Relaxed structures from a DFT study of Ru on Hf's site in HfO2 (P21/c)

They can include metastable forms and reference structures, such as a clean host or a free molecule. Learned potentials proposed many of the starting structures, and made any amorphous part.

A periodic cell (Hf47O96Ru, charge +1, net moment 3 μB), relaxed in r2SCAN:
144
Lattice="-4.2421 10.3633 -5.2226 4.2421 10.3633 5.2226 11.0983 -5.1817 -5.2226" pbc="T T T"
Hf 7.694 7.53 -8.945
O 6.052 6.584 -8.095
O 6.673 9.128 -7.726
O 6.702 4.098 -7.637
O 8.486 1.756 -7.01
O 8.38 6.759 -6.974
O 3.371 6.912 -7.024
Hf 5.112 7.974 -6.782
Hf 5.116 2.845 -6.747
Hf -0.023 7.988 -6.747
Hf 7.308 0.234 -6.302
Hf 2.203 5.406 -6.313
Hf 2.204 10.569 -6.307
Hf 7.307 10.579 -6.31
Ru 7.412 5.319 -6.119
O 9.033 -0.846 -6.046
O 3.935 4.317 -6.012
O 8.999 4.317 -6.021
O -1.197 9.489 -6.023
O 3.923 9.501 -6.033
O 9.007 9.455 -6.011
O 10.863 -3.858 -5.384
O 5.825 6.457 -5.405
O 10.869 1.321 -5.339
O 5.743 1.381 -5.321
O 0.635 6.515 -5.33
O 10.826 6.493 -5.329
O 0.626 11.696 -5.328
O 5.75 11.699 -5.332
O 10.848 11.687 -5.337
O 6.321 3.89 -5.109
O 1.119 9.03 -5.108
O 6.218 9.01 -5.116
O 8.061 0.885 -4.416
O 8.064 6.023 -4.428
O 2.961 6.066 -4.417
O -2.181 11.232 -4.414
O 2.938 11.232 -4.407
O 8.055 11.223 -4.403
Hf 9.771 -0.214 -4.134
Hf 9.847 4.947 -4.081
Hf 4.656 4.969 -4.131
Hf -0.459 10.155 -4.136
Hf 4.655 10.151 -4.143
Hf 9.777 10.156 -4.132
Hf 9.776 15.382 -4.126
Hf 6.896 2.37 -3.675
Hf 12.003 2.353 -3.694
Hf 1.772 7.566 -3.703
Hf 6.861 7.592 -3.697
Hf 11.993 7.563 -3.697
Hf 1.762 12.735 -3.694
Hf 6.899 12.747 -3.692
Hf 12.007 12.749 -3.701
O 8.559 -1.676 -3.417
O 3.488 3.467 -3.417
O 8.612 3.476 -3.415
O -1.621 8.645 -3.404
O 3.487 8.643 -3.414
O 8.601 8.62 -3.433
O -1.668 13.783 -3.359
O 3.48 13.827 -3.416
O 8.65 13.824 -3.418
O 5.304 6.453 -2.752
O 5.313 1.256 -2.717
O 10.416 1.268 -2.725
O 10.416 6.436 -2.719
O 0.18 6.451 -2.721
O 0.177 11.616 -2.711
O 5.321 11.625 -2.727
O 10.434 11.664 -2.722
O 5.299 16.803 -2.72
O 5.784 -1.255 -2.496
O 0.683 3.937 -2.508
O 5.796 3.93 -2.5
O 10.931 3.926 -2.493
O 0.693 9.105 -2.495
O 5.808 9.104 -2.505
O 10.898 9.128 -2.501
O 0.655 14.266 -2.478
O 5.808 14.293 -2.499
O 2.509 1.716 -1.814
O 7.625 1.728 -1.796
O 12.733 1.714 -1.795
O 2.503 6.895 -1.799
O 7.623 6.891 -1.829
O 12.718 6.929 -1.797
O 2.501 12.088 -1.796
O 7.636 12.109 -1.796
O 2.497 17.266 -1.803
Hf -0.892 2.816 -1.536
Hf 4.229 2.798 -1.52
Hf 9.347 2.808 -1.51
Hf -0.857 7.944 -1.547
Hf 4.222 7.988 -1.518
Hf 9.333 7.998 -1.519
Hf -0.906 13.152 -1.502
Hf 4.228 13.176 -1.526
Hf 1.333 0.215 -1.099
Hf 1.338 5.383 -1.084
Hf 6.442 5.398 -1.086
Hf 11.561 5.409 -1.073
Hf 1.332 10.582 -1.093
Hf 6.445 10.596 -1.094
Hf 1.32 15.762 -1.094
O 3.037 4.282 -0.781
O 8.164 4.314 -0.806
O 13.28 4.331 -0.815
O 3.04 9.491 -0.808
O 8.161 9.504 -0.818
O 3.045 14.683 -0.809
O 4.86 6.504 -0.118
O 9.97 6.532 -0.112
O 4.865 11.699 -0.121
O 0.233 3.829 0.107
O 5.359 3.844 0.124
O 10.481 3.85 0.116
O 0.21 9.014 0.104
O 5.357 9.029 0.109
O 10.47 9.053 0.112
O 0.236 14.195 0.106
O 5.363 14.215 0.108
O 0.241 19.39 0.141
O 2.062 6.019 0.825
O 7.182 6.055 0.802
O 12.268 6.051 0.809
O 2.045 11.216 0.817
O 7.181 11.238 0.801
O 2.062 16.426 0.812
Hf 3.774 4.932 1.11
Hf 8.903 4.969 1.09
Hf 3.786 10.145 1.088
Hf 8.895 10.154 1.092
Hf 3.791 15.33 1.078
Hf 5.997 7.551 1.52
Hf 11.106 7.572 1.527
Hf 6.005 12.739 1.516
O 2.613 8.628 1.799
O 7.717 8.646 1.801
O 2.611 13.823 1.788
O 4.431 6.423 2.497
O 4.434 11.626 2.479
O 4.916 9.103 2.73
Hf 3.348 7.996 3.713

A periodic cell (Hf47O96Ru, net moment 2 μB), relaxed in r2SCAN:
144
Lattice="-4.2421 10.3633 -5.2226 4.2421 10.3633 5.2226 11.0983 -5.1817 -5.2226" pbc="T T T"
Hf 7.707 7.516 -8.917
O 6.064 6.547 -8.063
O 6.693 3.997 -7.711
O 6.668 9.125 -7.722
O 8.49 1.728 -7.024
O 8.402 6.832 -6.978
O 3.364 6.915 -7.02
Hf 5.133 2.857 -6.755
Hf 5.117 7.964 -6.768
Hf -0.022 7.988 -6.748
Hf 7.309 0.228 -6.307
Hf 2.202 5.404 -6.309
Hf 2.206 10.572 -6.307
Hf 7.305 10.582 -6.311
Ru 7.4 5.344 -6.123
O 9.032 -0.859 -6.039
O 3.928 4.319 -6.02
O 9.014 4.292 -6.021
O -1.19 9.496 -6.034
O 3.924 9.497 -6.032
O 9.018 9.483 -6.021
O 10.864 -3.86 -5.372
O 5.783 6.485 -5.363
O 10.862 1.327 -5.338
O 5.744 1.368 -5.328
O 0.63 6.516 -5.332
O 10.846 6.499 -5.331
O 0.627 11.698 -5.331
O 5.743 11.699 -5.333
O 10.845 11.697 -5.335
O 6.299 3.87 -5.11
O 1.12 9.027 -5.108
O 6.226 9.021 -5.114
O 8.061 0.881 -4.417
O 2.951 6.056 -4.412
O 8.079 6.059 -4.416
O -2.178 11.224 -4.415
O 2.935 11.229 -4.405
O 8.052 11.228 -4.407
Hf 9.773 -0.221 -4.132
Hf 4.672 4.974 -4.144
Hf 9.82 4.952 -4.11
Hf -0.457 10.149 -4.135
Hf 4.656 10.149 -4.142
Hf 9.776 10.155 -4.13
Hf 9.787 15.359 -4.119
Hf 6.891 2.373 -3.689
Hf 11.997 2.362 -3.697
Hf 1.767 7.559 -3.699
Hf 6.866 7.579 -3.706
Hf 11.992 7.559 -3.698
Hf 1.756 12.737 -3.693
Hf 6.893 12.744 -3.69
Hf 11.987 12.764 -3.695
O 8.566 -1.689 -3.417
O 3.492 3.465 -3.422
O 8.607 3.472 -3.413
O -1.614 8.63 -3.422
O 3.486 8.639 -3.417
O 8.6 8.636 -3.425
O -1.658 13.79 -3.378
O 3.479 13.824 -3.42
O 8.616 13.832 -3.421
O 5.311 1.258 -2.721
O 10.415 1.266 -2.726
O 0.187 6.441 -2.723
O 10.417 6.437 -2.722
O 5.303 6.45 -2.737
O 0.18 11.613 -2.715
O 5.311 11.626 -2.726
O 10.423 11.641 -2.722
O 5.298 16.802 -2.722
O 5.785 -1.253 -2.497
O 0.683 3.93 -2.501
O 5.798 3.932 -2.5
O 10.924 3.926 -2.497
O 0.69 9.105 -2.496
O 5.803 9.11 -2.504
O 10.906 9.117 -2.498
O 0.66 14.271 -2.484
O 5.799 14.294 -2.497
O 2.509 1.723 -1.811
O 7.622 1.728 -1.796
O 12.729 1.723 -1.798
O 2.502 6.9 -1.794
O 7.62 6.899 -1.819
O 12.725 6.918 -1.798
O 2.501 12.089 -1.797
O 7.634 12.105 -1.799
O 2.496 17.268 -1.802
Hf -0.888 2.811 -1.527
Hf 4.229 2.804 -1.525
Hf 9.343 2.811 -1.515
Hf -0.88 7.964 -1.538
Hf 4.226 7.989 -1.52
Hf 9.335 7.995 -1.522
Hf -0.928 13.144 -1.503
Hf 4.226 13.176 -1.525
Hf 1.332 0.216 -1.1
Hf 1.331 5.387 -1.083
Hf 6.44 5.402 -1.087
Hf 11.561 5.404 -1.076
Hf 1.33 10.581 -1.093
Hf 6.451 10.598 -1.097
Hf 1.316 15.761 -1.088
O 3.041 4.295 -0.79
O 8.161 4.316 -0.807
O 13.278 4.324 -0.814
O 3.047 9.497 -0.812
O 8.163 9.503 -0.815
O 3.044 14.682 -0.812
O 4.861 6.508 -0.113
O 9.972 6.526 -0.113
O 4.87 11.701 -0.12
O 0.236 3.83 0.115
O 5.358 3.846 0.121
O 10.475 3.849 0.115
O 0.23 9.02 0.108
O 5.361 9.028 0.107
O 10.471 9.043 0.113
O 0.234 14.199 0.112
O 5.359 14.215 0.111
O 0.249 19.393 0.108
O 2.061 6.025 0.825
O 12.274 6.047 0.81
O 7.181 6.052 0.805
O 2.058 11.221 0.815
O 7.18 11.234 0.806
O 2.057 16.416 0.811
Hf 3.775 4.936 1.109
Hf 8.903 4.968 1.089
Hf 3.792 10.146 1.084
Hf 8.9 10.153 1.089
Hf 3.781 15.334 1.082
Hf 5.999 7.552 1.521
Hf 11.114 7.564 1.526
Hf 6.009 12.744 1.518
O 2.615 8.631 1.794
O 7.721 8.642 1.797
O 2.613 13.819 1.794
O 4.429 6.427 2.498
O 4.437 11.623 2.483
O 4.922 9.106 2.719
Hf 3.35 7.997 3.705

A periodic cell (Hf47O96Ru, charge -1, net moment 1 μB), relaxed in r2SCAN:
144
Lattice="-4.2421 10.3633 -5.2226 4.2421 10.3633 5.2226 11.0983 -5.1817 -5.2226" pbc="T T T"
Hf 7.728 7.502 -8.887
O 6.056 6.545 -8.057
O 6.667 3.963 -7.742
O 6.666 9.127 -7.718
O 8.484 1.73 -7.023
O 3.356 6.92 -7.015
O 8.455 6.871 -7.012
Hf 5.133 2.857 -6.754
Hf 5.128 7.951 -6.754
Hf -0.023 7.986 -6.748
Hf 7.31 0.226 -6.311
Hf 2.2 5.404 -6.306
Hf 2.209 10.571 -6.306
Hf 7.307 10.584 -6.312
Ru 7.357 5.324 -6.12
O 9.034 -0.863 -6.036
O 3.914 4.317 -6.026
O 9.074 4.308 -6.03
O -1.186 9.498 -6.041
O 3.926 9.493 -6.031
O 9.033 9.512 -6.03
O 10.865 -3.863 -5.367
O 5.738 1.338 -5.336
O 10.858 1.334 -5.334
O 0.621 6.517 -5.334
O 5.704 6.508 -5.316
O 10.864 6.51 -5.329
O 0.63 11.699 -5.335
O 5.739 11.701 -5.335
O 10.845 11.707 -5.333
O 6.248 3.822 -5.101
O 1.121 9.025 -5.108
O 6.239 9.03 -5.115
O 8.059 0.876 -4.418
O 2.93 6.038 -4.401
O 8.08 6.08 -4.408
O -2.17 11.22 -4.428
O 2.935 11.225 -4.403
O 8.05 11.233 -4.408
Hf 9.776 -0.227 -4.129
Hf 4.68 4.976 -4.15
Hf 9.793 4.958 -4.14
Hf -0.455 10.145 -4.134
Hf 4.659 10.144 -4.143
Hf 9.774 10.153 -4.132
Hf 9.787 15.355 -4.116
Hf 6.882 2.367 -3.697
Hf 11.993 2.369 -3.699
Hf 1.762 7.552 -3.695
Hf 6.865 7.561 -3.718
Hf 11.99 7.559 -3.7
Hf 1.754 12.739 -3.693
Hf 6.887 12.743 -3.691
Hf 11.98 12.768 -3.691
O 8.564 -1.69 -3.415
O 3.491 3.457 -3.424
O 8.595 3.469 -3.414
O -1.611 8.622 -3.434
O 3.488 8.631 -3.421
O 8.596 8.645 -3.423
O -1.645 13.805 -3.405
O 3.482 13.821 -3.423
O 8.593 13.839 -3.422
O 5.308 1.256 -2.724
O 10.414 1.266 -2.726
O 0.193 6.43 -2.724
O 5.301 6.444 -2.717
O 10.419 6.441 -2.726
O 0.194 11.612 -2.723
O 5.306 11.625 -2.727
O 10.418 11.631 -2.723
O 5.295 16.802 -2.725
O 5.784 -1.252 -2.497
O 0.685 3.924 -2.496
O 5.799 3.931 -2.496
O 10.915 3.928 -2.5
O 0.694 9.104 -2.498
O 5.798 9.112 -2.504
O 10.909 9.113 -2.496
O 0.671 14.278 -2.494
O 5.794 14.295 -2.497
O 2.509 1.726 -1.809
O 7.62 1.725 -1.794
O 12.725 1.735 -1.795
O 2.499 6.907 -1.788
O 7.615 6.905 -1.811
O 12.728 6.914 -1.798
O 2.504 12.091 -1.797
O 7.628 12.1 -1.8
O 2.493 17.268 -1.799
Hf -0.883 2.808 -1.518
Hf 4.228 2.809 -1.527
Hf 9.339 2.813 -1.522
Hf -0.89 7.989 -1.526
Hf 4.227 7.989 -1.522
Hf 9.334 7.992 -1.528
Hf -0.954 13.131 -1.518
Hf 4.224 13.176 -1.525
Hf 1.332 0.217 -1.099
Hf 1.325 5.39 -1.08
Hf 6.438 5.403 -1.088
Hf 11.557 5.404 -1.083
Hf 1.327 10.581 -1.091
Hf 6.45 10.595 -1.099
Hf 1.309 15.754 -1.084
O 3.047 4.309 -0.801
O 8.159 4.318 -0.809
O 13.275 4.324 -0.814
O 3.054 9.505 -0.817
O 8.161 9.499 -0.814
O 3.042 14.683 -0.814
O 4.863 6.514 -0.107
O 9.968 6.52 -0.117
O 4.873 11.701 -0.121
O 0.239 3.833 0.119
O 5.359 3.847 0.117
O 10.471 3.848 0.112
O 0.265 9.025 0.116
O 5.363 9.026 0.107
O 10.47 9.032 0.112
O 0.238 14.208 0.121
O 5.352 14.213 0.113
O 0.252 19.396 0.099
O 2.062 6.033 0.824
O 7.178 6.047 0.81
O 12.27 6.046 0.809
O 2.071 11.229 0.813
O 7.178 11.227 0.809
O 2.053 16.409 0.815
Hf 3.78 4.944 1.105
Hf 8.903 4.967 1.087
Hf 3.794 10.148 1.082
Hf 8.902 10.149 1.086
Hf 3.777 15.334 1.087
Hf 5.998 7.551 1.524
Hf 11.118 7.562 1.528
Hf 6.011 12.745 1.519
O 2.62 8.634 1.793
O 7.722 8.635 1.795
O 2.616 13.817 1.799
O 4.425 6.431 2.502
O 4.439 11.621 2.485
O 4.926 9.106 2.717
Hf 3.35 7.999 3.704
